Relaxed structures: Fm-3m PbTe(100) on Fm-3m NaI(100)

1 cell of PbTe(100) on 1 of NaI(100), with [01-1] along [011]; the film is strained by −1.9% and −1.9% in the plane and +0.3% along its normal. The learned potential PET-MAD placed the film on the substrate, for up to three pairs of terminations. DFT then relaxed up to 6 Å on each side of the interface, with the rest of the substrate held and the rest of the film rigid, and the same atoms of each slab alone.

The interface (6 I, 6 Na, 7 Pb and 7 Te atoms), relaxed in r2SCAN+rVV10:
26
Lattice="4.512 0 0 0 4.512 0 0 0 51.84" pbc="T T F"
I 0.006 4.511 6.515
Na 2.263 2.256 6.688
Na 0.012 0.005 9.725
I 2.259 2.257 9.791
I 0 0 12.948
Na 2.256 2.256 12.948
Na 0 0 16.138
I 2.256 2.256 16.138
Na 2.254 2.255 19.308
I 4.51 4.511 19.334
I 2.251 2.254 22.495
Na 4.506 4.51 22.541
Te 4.506 4.507 25.776
Pb 2.25 2.251 25.916
Pb 4.507 4.505 28.984
Te 2.251 2.25 29.057
Pb 2.251 2.249 32.298
Te 4.507 4.505 32.298
Te 2.251 2.249 35.562
Pb 4.507 4.505 35.562
Pb 2.251 2.249 38.827
Te 4.507 4.505 38.827
Te 2.254 2.244 42.094
Pb 4.511 4.503 42.217
Pb 2.242 2.262 45.179
Te 4.497 0.001 45.349

The strained slab of Fm-3m PbTe(100) alone (7 Pb and 7 Te atoms), relaxed in r2SCAN+rVV10:
14
Lattice="4.512 0 0 0 4.512 0 0 0 33.6" pbc="T T F"
Te 4.503 4.5 7.013
Pb 2.247 2.246 7.223
Pb 4.505 4.502 10.157
Te 2.248 2.246 10.287
Pb 2.249 2.244 13.542
Te 4.505 4.5 13.542
Te 2.249 2.244 16.806
Pb 4.505 4.5 16.806
Pb 2.249 2.244 20.07
Te 4.505 4.5 20.07
Te 2.252 2.238 23.337
Pb 4.51 4.498 23.461
Pb 2.24 2.257 26.423
Te 4.495 4.508 26.593
